Relaxed surfaces of CaSr2BN3 (P4/mmm)

Miller indices refer to the conventional cell with roughly a = 3.7 Å, c = 8.6 Å. A slab's termination, or an adsorbate's site, needn't be the most stable one. Unless it was free, the lattice is the bulk crystal's, which may come from another functional.

A (110) slab (4 B, 4 Ca, 12 N and 8 Sr atoms), relaxed in r2SCAN:
28
Lattice="5.2551 0 0 0 8.3774 0 0 0 23.2827" pbc="T T F"
Sr 2.628 2.319 7.606
Sr 2.628 6.058 7.606
N 0 2.833 7.726
B 0 4.189 7.678
N 0 5.544 7.726
Ca 0 0 8.012
N 2.628 0 7.959
N 0 0 10.35
Sr 0 2.421 10.333
N 2.628 2.841 10.277
B 2.628 4.189 10.267
N 2.628 5.537 10.277
Sr 0 5.957 10.333
Ca 2.628 0 10.375
Ca 0 0 12.908
N 2.628 0 12.933
Sr 2.628 2.421 12.95
N 0 2.841 13.006
B 0 4.189 13.015
N 0 5.537 13.006
Sr 2.628 5.957 12.95
N 0 0 15.324
Ca 2.628 0 15.271
N 2.628 2.833 15.557
B 2.628 4.189 15.605
N 2.628 5.544 15.557
Sr 0 2.319 15.677
Sr 0 6.058 15.677

A (210) slab (14 B, 14 Ca, 42 N and 28 Sr atoms), relaxed in r2SCAN:
98
Lattice="8.3091 0 0 0 16.7547 0 0 0 27.0327" pbc="T T F"
Sr 1.165 6.104 7.546
Sr 1.165 10.65 7.546
N 1.244 8.377 8.004
B 3.463 4.12 8.515
N 3.363 5.484 8.504
N 3.363 11.271 8.504
B 3.463 12.635 8.515
N 3.591 2.791 8.651
N 3.591 13.964 8.651
Ca 3.569 0 8.848
Ca 3.371 8.377 8.862
Sr 5.779 6.057 9.239
Sr 5.779 10.697 9.239
Sr 5.925 2.36 9.43
Sr 5.925 14.395 9.43
N 5.705 8.377 9.594
N 5.782 0 9.68
N 0.003 5.657 9.839
N 0.003 11.097 9.839
Ca 0.002 8.377 10.043
B 8.285 4.322 10.091
B 8.285 12.433 10.091
N 8.236 3.025 10.419
N 8.236 13.729 10.419
Ca 8.202 0 10.531
N 2.308 0 10.785
Sr 2.439 2.416 10.94
Sr 2.486 5.957 10.942
Sr 2.486 10.797 10.942
Sr 2.439 14.338 10.94
N 2.566 8.377 11.127
N 5.026 5.477 11.715
N 5.026 11.278 11.715
B 4.996 4.131 11.824
B 4.996 12.624 11.824
N 4.97 2.79 11.947
Ca 4.991 8.377 11.858
N 4.97 13.965 11.947
Ca 5.013 0 12.004
Sr 7.506 5.991 12.573
Sr 7.506 10.763 12.573
N 7.477 0 12.733
N 7.54 8.377 12.743
Sr 7.464 2.436 12.825
Sr 7.464 14.319 12.825
N 1.652 5.533 13.416
Ca 1.683 8.377 13.388
N 1.652 11.222 13.416
B 1.662 4.189 13.516
B 1.662 12.566 13.516
Ca 1.64 0 13.644
N 1.672 2.845 13.617
N 1.672 13.91 13.617
Sr 4.169 5.941 14.208
Sr 4.169 10.814 14.208
N 4.092 0 14.289
N 4.156 8.377 14.3
Sr 4.127 2.386 14.46
Sr 4.127 14.369 14.46
Ca 6.62 8.377 15.029
N 6.663 5.587 15.085
N 6.663 11.167 15.085
Ca 6.641 0 15.175
B 6.636 4.247 15.208
B 6.636 12.508 15.208
N 6.607 2.901 15.317
N 6.607 13.854 15.317
N 0.757 0 15.906
Sr 0.838 2.42 16.091
Sr 0.885 5.961 16.092
Sr 0.885 10.794 16.092
Sr 0.838 14.335 16.091
N 1.016 8.377 16.247
Ca 3.431 8.377 16.501
N 3.397 5.352 16.613
N 3.397 11.403 16.613
B 3.348 4.056 16.942
B 3.348 12.699 16.942
Ca 3.322 0 16.989
N 3.321 2.72 17.194
N 3.321 14.035 17.194
N 5.928 0 17.439
N 5.851 8.377 17.353
Sr 5.708 6.018 17.603
Sr 5.708 10.737 17.603
Sr 5.854 2.32 17.793
Sr 5.854 14.435 17.793
Ca 8.261 0 18.171
Ca 8.064 8.377 18.185
N 8.041 5.586 18.382
N 8.041 11.168 18.382
N 8.269 2.894 18.529
B 8.17 4.257 18.518
B 8.17 12.497 18.518
N 8.269 13.861 18.529
N 2.079 0 19.029
Sr 2.159 2.273 19.487
Sr 2.159 14.482 19.487

A (211) slab (14 B, 14 Ca, 42 N and 28 Sr atoms), relaxed in r2SCAN:
98
Lattice="9.1645 0 0 -3.1377 15.4868 0 0 0 26.8104" pbc="T T F"
Sr 4.215 4.302 8.025
Sr -1.955 12.151 7.953
Ca 8.646 0.031 8.058
N 6.423 0.767 8.407
B 5.232 1.368 8.546
B -1.413 9.279 8.541
N -0.339 8.516 8.593
N 5.272 13.313 8.62
N 6.591 9.96 8.73
N 4.034 1.94 8.806
Sr 0.172 6.087 8.865
N 2.276 5.015 8.989
Sr 2.98 13.811 9.007
Sr 5.866 7.564 9.606
Ca 4.512 10.711 9.628
Ca 1.414 3.03 9.742
Sr -0.311 15.376 9.72
N 0.578 0.705 9.952
N 1.884 11.733 10.029
B 0.639 12.233 10.038
N 8.082 4.088 10.062
B 6.819 4.542 10.083
N -0.605 12.772 10.094
N 5.544 5.002 10.165
Sr 1.527 9.157 10.293
N 3.845 8.517 10.392
Sr 7.576 1.573 10.658
Ca 3 6.114 10.955
Ca 5.939 13.728 10.981
Sr -1.693 10.439 11.199
Sr 4.377 2.813 11.269
N 0.55 6.95 11.492
N 3.445 14.666 11.564
B -0.705 7.409 11.671
N 5.32 11.47 11.73
B 2.209 15.167 11.75
N 4.111 0.185 11.947
N 7.207 7.859 11.902
N 2.168 3.378 11.993
Sr 3.068 12.123 12.332
Sr 0.074 4.5 12.37
Ca 4.432 8.914 12.624
Ca 1.425 1.251 12.809
Sr 5.958 5.709 12.893
Sr -0.197 13.47 12.862
N 1.901 9.924 13.241
N 8.103 2.164 13.265
B 6.868 2.685 13.435
N 3.767 6.559 13.405
B 0.665 10.432 13.376
N -2.384 14.302 13.405
N -0.569 10.953 13.545
N 5.632 3.193 13.569
Sr 1.576 7.408 13.917
Sr 4.593 15.134 13.948
Ca 6.109 11.866 14.001
Ca 3.102 4.203 14.187
Sr -1.705 8.617 14.44
Sr 4.465 0.994 14.478
N 5.366 9.739 14.817
N 0.327 5.258 14.909
N 3.423 12.933 14.863
N 2.214 1.647 15.081
B -0.926 5.708 15.139
B 2.187 13.437 15.06
N 0.951 13.938 15.246
N 6.983 6.167 15.319
Sr 3.157 10.304 15.541
Sr 0.062 2.679 15.611
Ca -1.543 14.876 15.829
Ca 4.533 7.003 15.856
Sr -0.043 11.545 16.152
N 3.688 4.6 16.419
Sr 6.006 3.96 16.517
N 1.989 8.115 16.646
N 8.139 0.345 16.717
B 0.714 8.575 16.728
N -0.549 9.029 16.748
B 6.894 0.885 16.772
N 5.65 1.385 16.782
N -2.209 12.412 16.859
Ca 6.119 10.087 17.068
Sr 4.707 13.228 17.091
Ca 3.021 2.406 17.182
Sr 1.667 5.554 17.204
N 5.257 8.102 17.821
Sr 1.416 14.794 17.804
Sr 7.362 7.031 17.945
N 3.5 11.177 18.005
N 0.942 3.157 18.081
N 7.873 4.602 18.217
N -0.876 15.292 18.19
B -0.218 3.838 18.269
B 2.301 11.749 18.265
N 1.11 12.35 18.404
Sr 3.318 8.815 18.786
Ca -1.113 13.087 18.752
Sr 0.324 0.966 18.858
